Relaxed structures: Fm-3m Mg2Ge(111) on P63/mmc MoSe2(0001)

4 cells of Mg2Ge(111) on 7 of MoSe2(0001), with [1-10] along [5-4-10]; the film is strained by −2.4% and −2.4% in the plane and +1.3% along its normal. The learned potential PET-MAD placed the film on the substrate, for up to three pairs of terminations. DFT then relaxed up to 6 Å on each side of the interface, with the rest of the substrate held and the rest of the film rigid, and the same atoms of each slab alone.

The interface (28 Ge, 56 Mg, 28 Mo and 56 Se atoms), relaxed in r2SCAN+rVV10:
168
Lattice="-1.655 8.5995 0 -6.6199 -5.733 0 0 0 64" pbc="T T F"
Se -6.615 -1.911 7.17
Se -3.305 -1.911 7.17
Se -4.96 0.955 7.17
Se -1.65 0.955 7.17
Se -6.615 3.822 7.17
Se -3.305 3.822 7.17
Se -1.65 6.688 7.17
Mo -6.617 -3.823 8.825
Mo -4.962 -0.956 8.825
Mo -1.652 -0.956 8.825
Mo -6.617 1.91 8.825
Mo -3.307 1.91 8.825
Mo -4.962 4.777 8.825
Mo -1.652 4.777 8.825
Se -6.617 -1.912 10.474
Se -3.307 -1.912 10.474
Se -4.962 0.954 10.474
Se -1.653 0.954 10.474
Se -6.617 3.821 10.474
Se -3.308 3.821 10.474
Se -1.653 6.687 10.474
Se -6.62 -3.822 13.759
Se -4.965 -0.955 13.759
Se -1.655 -0.956 13.759
Se -6.62 1.911 13.759
Se -3.31 1.911 13.759
Se -4.965 4.777 13.759
Se -1.655 4.777 13.759
Mo -6.62 -1.911 15.418
Mo -3.31 -1.911 15.418
Mo -4.965 0.956 15.418
Mo -1.655 0.955 15.418
Mo -6.62 3.822 15.418
Mo -3.31 3.822 15.418
Mo -1.655 6.689 15.418
Se -6.62 -3.822 17.077
Se -4.965 -0.955 17.077
Se -1.655 -0.956 17.077
Se -6.62 1.911 17.077
Se -3.31 1.911 17.077
Se -4.965 4.777 17.077
Se -1.655 4.777 17.077
Se -6.62 -1.911 20.322
Se -3.31 -1.911 20.322
Se -4.965 0.956 20.322
Se -1.655 0.955 20.322
Se -6.62 3.822 20.322
Se -3.31 3.822 20.322
Se -1.655 6.689 20.322
Mo -6.62 -3.822 21.981
Mo -4.965 -0.955 21.981
Mo -1.655 -0.956 21.981
Mo -6.62 1.911 21.981
Mo -3.31 1.911 21.981
Mo -4.965 4.777 21.981
Mo -1.655 4.777 21.981
Se -6.62 -1.911 23.64
Se -3.31 -1.911 23.64
Se -4.965 0.956 23.64
Se -1.655 0.955 23.64
Se -6.62 3.822 23.64
Se -3.31 3.822 23.64
Se -1.655 6.689 23.64
Se -6.625 -3.803 26.836
Se -4.975 -0.929 26.845
Se -1.664 -0.938 26.818
Se -6.623 1.948 26.845
Se -4.959 4.796 26.845
Se -1.654 4.794 26.837
Se -3.325 1.932 26.859
Mo -6.624 -1.899 28.498
Mo -3.312 -1.892 28.49
Mo -4.987 0.975 28.514
Mo -1.657 0.96 28.491
Mo -3.3 3.85 28.511
Mo -6.627 3.864 28.505
Mo -1.666 6.714 28.482
Se -1.66 -0.947 30.139
Se -6.64 -3.811 30.169
Se -4.972 -0.941 30.172
Se -3.313 1.918 30.154
Se -6.654 1.958 30.16
Se -4.946 4.814 30.171
Se -1.64 4.816 30.162
Mg -6.638 -1.399 32.815
Mg -7.442 2.872 32.839
Mg -4.187 5.728 32.844
Mg -3.335 1.475 32.877
Ge -1.675 -0.467 33.734
Ge -5.006 -3.334 33.755
Ge -5.807 0.955 33.779
Ge -2.506 3.844 33.765
Mg -4.159 -0.957 34.7
Mg -0.855 1.923 34.696
Mg -4.996 3.353 34.713
Mg -1.679 6.22 34.698
Mg -4.992 -3.322 36.535
Mg -1.674 -0.452 36.529
Mg -5.811 0.97 36.538
Mg -2.506 3.847 36.535
Ge -4.157 -0.94 37.509
Ge -0.853 1.931 37.51
Ge -4.991 3.363 37.509
Ge -1.678 6.231 37.509
Mg -6.645 -1.418 38.441
Mg -3.335 1.448 38.441
Mg -7.472 2.882 38.441
Mg -4.162 5.748 38.441
Mg -4.162 -0.94 40.276
Mg -0.852 1.926 40.276
Mg -4.99 3.36 40.276
Mg -1.68 6.226 40.276
Ge -6.644 -1.418 41.213
Ge -3.334 1.448 41.213
Ge -7.472 2.881 41.213
Ge -4.162 5.748 41.213
Mg -4.99 -3.329 42.149
Mg -1.68 -0.463 42.149
Mg -5.817 0.971 42.149
Mg -2.507 3.837 42.149
Mg -6.645 -1.418 43.985
Mg -3.335 1.449 43.985
Mg -7.472 2.882 43.985
Mg -4.162 5.748 43.985
Ge -4.989 -3.329 44.922
Ge -1.679 -0.463 44.922
Ge -5.817 0.97 44.922
Ge -2.507 3.837 44.922
Mg -4.162 -0.94 45.857
Mg -0.852 1.926 45.857
Mg -4.99 3.359 45.857
Mg -1.68 6.226 45.857
Mg -4.99 -3.329 47.693
Mg -1.68 -0.462 47.693
Mg -5.817 0.971 47.693
Mg -2.507 3.837 47.693
Ge -4.162 -0.941 48.63
Ge -0.852 1.926 48.63
Ge -4.989 3.359 48.63
Ge -1.679 6.226 48.63
Mg -6.645 -1.418 49.566
Mg -3.335 1.448 49.566
Mg -7.472 2.882 49.566
Mg -4.162 5.748 49.566
Mg -4.162 -0.94 51.401
Mg -0.852 1.926 51.401
Mg -4.99 3.36 51.401
Mg -1.68 6.226 51.401
Ge -6.643 -1.418 52.321
Ge -3.334 1.448 52.321
Ge -7.471 2.881 52.321
Ge -4.161 5.748 52.321
Mg -4.988 -3.33 53.278
Mg -1.678 -0.463 53.278
Mg -5.816 0.97 53.278
Mg -2.506 3.837 53.278
Mg -6.643 -1.418 55.081
Mg -3.333 1.449 55.081
Mg -7.47 2.882 55.081
Mg -4.16 5.748 55.081
Ge -4.988 -3.33 56.092
Ge -1.678 -0.463 56.092
Ge -5.816 0.97 56.092
Ge -2.506 3.836 56.092
Mg -4.161 -0.939 56.855
Mg -0.851 1.927 56.855
Mg -4.988 3.36 56.855
Mg -1.678 6.227 56.855

The strained slab of Fm-3m Mg2Ge(111) alone (28 Ge and 56 Mg atoms), relaxed in r2SCAN+rVV10:
84
Lattice="-1.655 8.5995 0 -6.6199 -5.733 0 0 0 38.4" pbc="T T F"
Mg -6.648 -1.402 7.276
Mg -3.338 1.465 7.276
Mg -7.476 2.898 7.277
Mg -4.166 5.764 7.277
Ge -4.993 -3.313 8.021
Ge -1.683 -0.447 8.02
Ge -5.821 0.986 8.02
Ge -2.511 3.853 8.02
Mg -4.165 -0.925 9.023
Mg -0.855 1.942 9.023
Mg -4.993 3.375 9.023
Mg -1.683 6.242 9.023
Mg -4.991 -3.311 10.838
Mg -1.681 -0.444 10.838
Mg -5.818 0.989 10.838
Mg -2.509 3.856 10.838
Ge -4.163 -0.922 11.786
Ge -0.853 1.945 11.786
Ge -4.99 3.378 11.786
Ge -1.681 6.245 11.786
Mg -6.645 -1.398 12.72
Mg -3.335 1.468 12.72
Mg -7.473 2.901 12.72
Mg -4.163 5.768 12.72
Mg -4.162 -0.92 14.555
Mg -0.852 1.946 14.555
Mg -4.99 3.379 14.555
Mg -1.68 6.246 14.555
Ge -6.644 -1.399 15.492
Ge -3.334 1.468 15.492
Ge -7.472 2.901 15.492
Ge -4.162 5.768 15.492
Mg -4.99 -3.309 16.428
Mg -1.68 -0.443 16.428
Mg -5.818 0.99 16.428
Mg -2.508 3.857 16.428
Mg -6.645 -1.398 18.264
Mg -3.335 1.468 18.264
Mg -7.472 2.901 18.264
Mg -4.162 5.768 18.264
Ge -4.989 -3.31 19.201
Ge -1.679 -0.443 19.201
Ge -5.817 0.99 19.201
Ge -2.507 3.857 19.201
Mg -4.163 -0.921 20.137
Mg -0.853 1.946 20.137
Mg -4.99 3.379 20.137
Mg -1.68 6.245 20.137
Mg -4.99 -3.309 21.972
Mg -1.68 -0.443 21.972
Mg -5.817 0.99 21.972
Mg -2.507 3.857 21.972
Ge -4.162 -0.921 22.909
Ge -0.852 1.945 22.909
Ge -4.989 3.379 22.909
Ge -1.679 6.245 22.909
Mg -6.645 -1.398 23.845
Mg -3.335 1.468 23.845
Mg -7.473 2.901 23.845
Mg -4.163 5.768 23.845
Mg -4.162 -0.92 25.681
Mg -0.852 1.946 25.681
Mg -4.99 3.379 25.681
Mg -1.68 6.246 25.681
Ge -6.644 -1.399 26.6
Ge -3.334 1.468 26.6
Ge -7.471 2.901 26.6
Ge -4.161 5.767 26.6
Mg -4.988 -3.31 27.557
Mg -1.678 -0.444 27.557
Mg -5.816 0.99 27.557
Mg -2.506 3.856 27.557
Mg -6.643 -1.398 29.361
Mg -3.333 1.468 29.361
Mg -7.47 2.902 29.361
Mg -4.16 5.768 29.361
Ge -4.988 -3.31 30.371
Ge -1.678 -0.444 30.371
Ge -5.816 0.989 30.371
Ge -2.506 3.856 30.371
Mg -4.161 -0.92 31.134
Mg -0.851 1.947 31.134
Mg -4.988 3.38 31.134
Mg -1.678 6.247 31.134
